Relaxed point defects in ThCu2P2 (P-3m1)

Each is one defect in a periodic cell, named by the atoms that it adds and removes. Nearby atoms may have rearranged, and its site needn't be the most stable one. Unless it was free, the lattice is the bulk crystal's, which may come from another functional.

Th in place of one Cu atom (Cu19P20Th11, charge +2, atomic moments summing to 0.6 μB), relaxed in r2SCAN:
50
Lattice="6.0119 -3.471 6.4895 8.0158 0 -6.4895 4.0079 6.9419 6.4895" pbc="T T T"
Cu 10.074 -1.161 -2.367
P 12.106 -2.335 -1.775
P 10.06 1.133 -1.761
P 5.934 1.024 -1.596
Th 12.118 -0.028 -0.18
Th 10.056 3.417 -0.055
Th 8.076 -0.002 -0.018
Th 3.975 -0.085 0.07
Th 6.037 3.479 0.147
P 14.286 -1.321 1.434
P 6.082 -1.168 1.734
P 8.065 2.305 1.743
P 12.041 2.288 1.732
P 10.035 5.71 1.726
P 10.075 -1.109 1.773
P 4.056 2.264 1.761
Cu 6.066 1.12 2.334
Cu 10.003 1.209 2.33
Cu 8.051 -2.333 2.385
Cu 2.097 1.066 2.379
Cu 8.04 4.626 2.375
Cu 12.029 4.624 2.366
Cu 14.12 2.187 2.726
Cu 11.04 -2.956 2.832
Th 12.575 -0.345 3.213
Cu 6.1 -1.185 4.082
Cu 4.051 2.267 4.115
Cu 8.095 2.272 4.117
Cu 16.208 2.323 4.128
Cu 6.075 5.73 4.13
Cu 12.033 2.456 4.207
Cu 10.07 5.637 4.167
Cu 9.904 -1.192 4.258
P 6.111 1.125 4.693
P 10.147 1.14 4.72
P 4.065 4.542 4.701
P 8.068 4.566 4.749
P 8.022 -2.372 4.758
P 12.079 4.667 4.754
P 14.114 1.3 4.856
Th 6.072 3.432 6.423
Th 4.071 6.818 6.442
Th 8.124 -0.005 6.457
Th 10.093 3.48 6.512
Th 14.104 3.523 6.503
P 8.114 2.332 8.203
P 12.077 2.323 8.259
P 6.029 5.694 8.255
Cu 10.057 1.139 8.836
Cu 8.068 4.614 8.839

Cu in place of one P atom (Cu21P19Th10, charge +2), loosely relaxed in r2SCAN:
50
Lattice="6.0119 -3.471 6.4895 8.0158 0 -6.4895 4.0079 6.9419 6.4895" pbc="T T T"
Cu 10.025 -1.177 -2.401
Cu 8.029 2.312 -2.183
P 12.032 -2.305 -1.761
P 6.047 1.167 -1.79
P 10.013 1.163 -1.791
Th 11.998 0.012 -0.056
Th 4.011 -0.002 -0.032
Th 8.014 -0.035 0.007
Th 6.003 3.476 0.016
Th 10.047 3.476 0.024
P 6.016 -1.16 1.745
P 10.037 -1.154 1.726
P 4.003 2.323 1.734
P 8.021 2.308 1.741
P 12.018 2.295 1.731
P 10.035 5.781 1.72
Cu 13.995 -1.146 1.934
Cu 8.023 -2.331 2.341
Cu 6 1.147 2.337
Cu 10.015 1.148 2.341
Cu 8.027 4.623 2.33
Cu 12.03 4.634 2.342
Cu 11.811 -2.448 2.429
Cu 2.214 1.027 2.422
Cu 14.037 1.422 2.432
Cu 6.024 -1.152 4.14
Cu 10.018 -1.152 4.112
Cu 4.019 2.327 4.125
Cu 8.025 2.307 4.118
Cu 12.023 2.31 4.118
Cu 16.051 2.318 4.115
Cu 6.033 5.796 4.115
Cu 10.031 5.772 4.121
P 8.02 -2.299 4.733
P 10.02 1.148 4.735
P 14.036 1.124 4.706
P 6.014 1.158 4.728
P 4.015 4.638 4.731
P 8.023 4.63 4.718
P 12.037 4.621 4.712
Th 8.048 0.016 6.444
Th 6.031 3.468 6.461
Th 10.032 3.478 6.47
Th 14.029 3.463 6.46
P 8.049 2.307 8.222
P 12.035 2.314 8.232
P 6.016 5.774 8.198
Cu 10.026 1.154 8.836
Cu 8.026 4.629 8.821
Th 10.036 3.449 12.919

Cu in place of one P atom (Cu21P19Th10, charge -2), loosely relaxed in r2SCAN:
50
Lattice="6.0119 -3.471 6.4895 8.0158 0 -6.4895 4.0079 6.9419 6.4895" pbc="T T T"
Th 8 -0.001 -6.476
Cu 8.039 2.328 -2.386
Cu 10.042 -1.169 -2.34
P 12.034 -2.319 -1.771
P 6.044 1.173 -1.783
P 10.013 1.183 -1.764
Th 4.012 0.012 -0.012
Th 8.052 -0.002 0.003
Th 12.066 -0.039 0.046
Th 10.041 3.474 -0.007
P 6.008 -1.152 1.73
Cu 13.997 -1.165 1.699
P 4.007 2.323 1.732
P 8.02 2.297 1.733
P 9.983 -1.178 1.752
P 12.036 2.31 1.752
P 9.997 5.737 1.75
Cu 8.006 -2.34 2.345
Cu 6.002 1.169 2.341
Cu 10.025 1.162 2.331
Cu 8.005 4.598 2.339
Cu 11.916 -2.395 2.351
Cu 2.14 1.069 2.441
Cu 14.068 1.263 2.372
Cu 12.013 4.623 2.351
Cu 6.023 -1.164 4.139
Cu 10.021 -1.164 4.136
Cu 4.019 2.322 4.135
Cu 8.022 2.318 4.139
Cu 12.051 2.332 4.14
Cu 16.034 2.325 4.141
Cu 6.03 5.797 4.127
Cu 10.015 5.81 4.136
P 8.019 -2.315 4.738
P 14.038 1.147 4.718
P 6.012 1.178 4.722
P 10.021 1.156 4.733
P 4.025 4.634 4.727
P 8.025 4.637 4.741
P 12.035 4.635 4.741
Th 7.987 -0.001 6.496
Th 12.039 -0.001 6.462
Th 6.014 3.481 6.485
Th 10.03 3.456 6.476
Th 14.049 3.471 6.482
P 8.051 2.333 8.222
P 12.04 2.299 8.219
P 6.011 5.783 8.219
Cu 10.038 1.147 8.835
Cu 8.016 4.636 8.814

Cu in place of one P atom (Cu21P19Th10, charge -4), loosely relaxed in r2SCAN:
50
Lattice="6.0119 -3.471 6.4895 8.0158 0 -6.4895 4.0079 6.9419 6.4895" pbc="T T T"
Th 8.02 0.018 -6.405
Cu 8.005 2.33 -2.394
Cu 10.028 -1.148 -2.317
P 12.037 -2.319 -1.759
P 6.014 1.174 -1.788
P 9.999 1.194 -1.809
Th 3.989 0.025 0.02
Th 8.037 0.014 -0.02
Th 10.044 3.472 -0.038
Th 12.044 -0.024 0.059
P 6.013 -1.15 1.724
P 9.954 -1.157 1.743
Cu 14.035 -1.155 1.66
P 4.101 2.314 1.744
P 8.036 2.305 1.725
P 12.004 2.335 1.763
P 9.987 5.734 1.753
Cu 11.941 -2.353 2.305
Cu 8 -2.329 2.342
Cu 2.086 1.117 2.293
Cu 10.017 1.163 2.332
Cu 14.045 1.222 2.32
Cu 8.007 4.599 2.338
Cu 12.007 4.627 2.344
Cu 6.059 1.166 2.352
Cu 10.015 -1.163 4.138
Cu 4.024 2.294 4.138
Cu 8.012 2.312 4.148
Cu 12.052 2.338 4.146
Cu 6.022 5.791 4.145
Cu 10.003 5.812 4.137
Cu 6.013 -1.17 4.158
Cu 16.025 2.322 4.157
P 8.009 -2.319 4.724
P 14.034 1.15 4.715
P 6.017 1.159 4.732
P 10.013 1.161 4.742
P 4.032 4.623 4.734
P 12.026 4.637 4.748
P 8.016 4.635 4.754
Th 12.029 0.004 6.457
Th 6.006 3.454 6.512
Th 10.025 3.459 6.481
Th 14.062 3.48 6.479
Th 7.984 -0.033 6.55
P 8.068 2.316 8.248
P 12.052 2.314 8.214
P 6.047 5.718 8.25
Cu 10.075 1.147 8.83
Cu 8.058 4.603 8.827

Cu in place of one P atom (Cu21P19Th10, charge +1, atomic moments summing to 0.5 μB), loosely relaxed in r2SCAN:
50
Lattice="6.0119 -3.471 6.4895 8.0158 0 -6.4895 4.0079 6.9419 6.4895" pbc="T T T"
Cu 10.024 -1.18 -2.383
Cu 8.033 2.309 -2.24
P 12.025 -2.315 -1.769
P 6.046 1.167 -1.77
P 10.016 1.16 -1.78
Th 4.019 0 -0.027
Th 8.022 -0.016 0.007
Th 12.023 -0.002 -0.044
Th 6.008 3.466 0.005
Th 10.041 3.472 0.013
P 6.018 -1.163 1.738
P 10.044 -1.16 1.731
P 4.005 2.326 1.734
P 8.021 2.31 1.746
P 12.024 2.298 1.73
P 10.029 5.779 1.724
Cu 14.01 -1.147 1.878
Cu 8.027 -2.332 2.335
Cu 6.001 1.154 2.332
Cu 10.022 1.151 2.339
Cu 8.024 4.622 2.329
Cu 12.03 4.632 2.342
Cu 11.829 -2.444 2.445
Cu 2.197 1.04 2.431
Cu 14.038 1.412 2.444
Cu 6.021 -1.161 4.125
Cu 10.016 -1.157 4.118
Cu 4.021 2.327 4.128
Cu 8.027 2.308 4.125
Cu 12.028 2.316 4.12
Cu 16.048 2.321 4.122
Cu 6.029 5.796 4.117
Cu 10.021 5.783 4.123
P 8.024 -2.309 4.723
P 10.019 1.147 4.736
P 14.036 1.125 4.72
P 6.018 1.162 4.719
P 4.013 4.641 4.733
P 8.021 4.632 4.722
P 12.028 4.628 4.722
Th 6.018 -3.46 6.454
Th 8.017 0.004 6.459
Th 6.028 3.47 6.459
Th 10.019 3.47 6.466
Th 14.037 3.462 6.458
P 8.047 2.305 8.216
P 12.034 2.31 8.225
P 6.015 5.775 8.201
Cu 10.029 1.155 8.843
Cu 8.023 4.624 8.816

Cu in place of one P atom (Cu21P19Th10, charge -1, atomic moments summing to 0.6 μB), loosely relaxed in r2SCAN:
50
Lattice="6.0119 -3.471 6.4895 8.0158 0 -6.4895 4.0079 6.9419 6.4895" pbc="T T T"
Cu 10.034 -1.177 -2.351
Cu 8.036 2.32 -2.357
P 12.028 -2.322 -1.77
P 6.049 1.172 -1.774
P 10.01 1.173 -1.767
Th 14.018 -3.449 0.009
Th 4.014 0.015 -0.016
Th 8.036 -0.008 0.007
Th 12.046 -0.029 0.005
Th 10.046 3.468 0.002
P 6.014 -1.157 1.737
P 10.009 -1.177 1.74
Cu 14.003 -1.146 1.737
P 4.003 2.327 1.735
P 8.02 2.302 1.74
P 12.037 2.298 1.744
P 10.006 5.755 1.74
Cu 8.013 -2.34 2.343
Cu 5.999 1.168 2.336
Cu 10.028 1.153 2.331
Cu 8.013 4.604 2.336
Cu 12.02 4.622 2.347
Cu 11.889 -2.411 2.399
Cu 2.153 1.061 2.443
Cu 14.057 1.325 2.408
Cu 6.021 -1.169 4.136
Cu 10.019 -1.163 4.128
Cu 4.019 2.323 4.135
Cu 8.027 2.312 4.137
Cu 12.048 2.331 4.132
Cu 16.039 2.325 4.135
Cu 6.028 5.796 4.125
Cu 10.014 5.802 4.132
P 8.021 -2.315 4.733
P 14.041 1.139 4.719
P 6.015 1.171 4.719
P 10.028 1.154 4.728
P 4.017 4.641 4.728
P 8.023 4.634 4.735
P 12.03 4.637 4.736
Th 8.006 -0.005 6.478
Th 12.03 -0.006 6.472
Th 6.007 3.477 6.476
Th 10.037 3.462 6.471
Th 14.035 3.46 6.473
P 8.05 2.323 8.214
P 12.039 2.299 8.222
P 6.011 5.78 8.215
Cu 10.037 1.152 8.841
Cu 8.017 4.632 8.814

Cu in place of one P atom (Cu21P19Th10, charge -3, atomic moments summing to 0.6 μB), loosely relaxed in r2SCAN:
50
Lattice="6.0119 -3.471 6.4895 8.0158 0 -6.4895 4.0079 6.9419 6.4895" pbc="T T T"
Th 8.01 0.02 -6.433
Cu 8.028 2.327 -2.386
Cu 10.034 -1.158 -2.329
P 12.035 -2.319 -1.769
P 6.031 1.172 -1.786
P 10.007 1.189 -1.787
Th 4.004 0.017 0.002
Th 8.047 0.004 -0.009
Th 10.047 3.47 -0.022
Th 12.047 -0.03 0.05
P 6.011 -1.151 1.726
P 9.968 -1.17 1.748
Cu 14.01 -1.149 1.678
P 4.05 2.314 1.736
P 8.027 2.299 1.729
P 12.023 2.323 1.76
P 9.992 5.73 1.751
Cu 11.933 -2.382 2.327
Cu 8.001 -2.337 2.344
Cu 6.026 1.169 2.343
Cu 10.022 1.161 2.332
Cu 8.005 4.595 2.338
Cu 12.011 4.626 2.348
Cu 2.101 1.103 2.37
Cu 14.062 1.251 2.355
Cu 6.019 -1.168 4.146
Cu 10.021 -1.167 4.135
Cu 4.02 2.313 4.134
Cu 8.018 2.312 4.144
Cu 12.051 2.332 4.146
Cu 16.032 2.325 4.148
Cu 6.029 5.794 4.133
Cu 10.01 5.809 4.137
P 8.016 -2.318 4.732
P 14.038 1.15 4.72
P 6.013 1.168 4.726
P 10.016 1.153 4.739
P 4.03 4.634 4.731
P 8.022 4.633 4.748
P 12.031 4.634 4.745
Th 7.985 -0.02 6.528
Th 12.03 -0.002 6.457
Th 6.006 3.467 6.499
Th 10.032 3.453 6.476
Th 14.057 3.478 6.482
P 8.061 2.328 8.231
P 12.047 2.304 8.215
P 6.027 5.759 8.232
Cu 10.057 1.144 8.832
Cu 8.029 4.626 8.814

Cu in place of one Th atom (Cu21P20Th9, charge -3), relaxed in r2SCAN:
50
Lattice="6.0119 -3.471 6.4895 8.0158 0 -6.4895 4.0079 6.9419 6.4895" pbc="T T T"
Cu 10.042 -1.184 -2.355
Cu 8.032 2.253 -2.344
P 12.084 -2.377 -1.696
P 5.994 1.134 -1.711
P 10.044 1.144 -1.722
Th 3.918 -0.037 0.018
Th 8.03 -0.026 -0.005
Th 12.047 -0.047 -0.003
Th 6.018 3.441 0.004
Th 10.073 3.516 -0.002
P 6.021 -1.183 1.705
P 14.028 -1.223 1.726
P 4.002 2.289 1.737
P 8.026 2.279 1.738
P 10.033 -1.199 1.755
P 12.027 2.285 1.75
P 10.052 5.754 1.751
Cu 5.997 1.135 2.341
Cu 10.033 1.123 2.34
Cu 14.04 1.121 2.326
Cu 8.03 4.608 2.334
Cu 8.016 -2.355 2.381
Cu 12.029 -2.37 2.385
Cu 2.007 1.123 2.357
Cu 12.035 4.612 2.374
Cu 6.008 -1.097 4.032
Cu 4.002 2.333 4.148
Cu 8.018 2.309 4.147
Cu 12.042 2.296 4.147
Cu 16.037 2.284 4.129
Cu 6.003 5.76 4.103
Cu 10.021 5.778 4.124
Cu 10.007 -1.168 4.158
P 14.03 1.119 4.73
P 6.016 1.174 4.746
P 8.013 4.619 4.743
P 7.967 -2.362 4.758
P 10.02 1.146 4.752
P 4.011 4.631 4.753
P 12.042 4.599 4.779
Cu 6.028 -2.387 6.184
Th 7.991 -0.037 6.492
Th 14.122 3.434 6.505
Th 5.976 3.526 6.501
Th 10.017 3.455 6.492
P 8.007 2.287 8.211
P 12.032 2.283 8.203
P 6.01 5.762 8.25
Cu 10.002 1.139 8.858
Cu 8.021 4.617 8.906
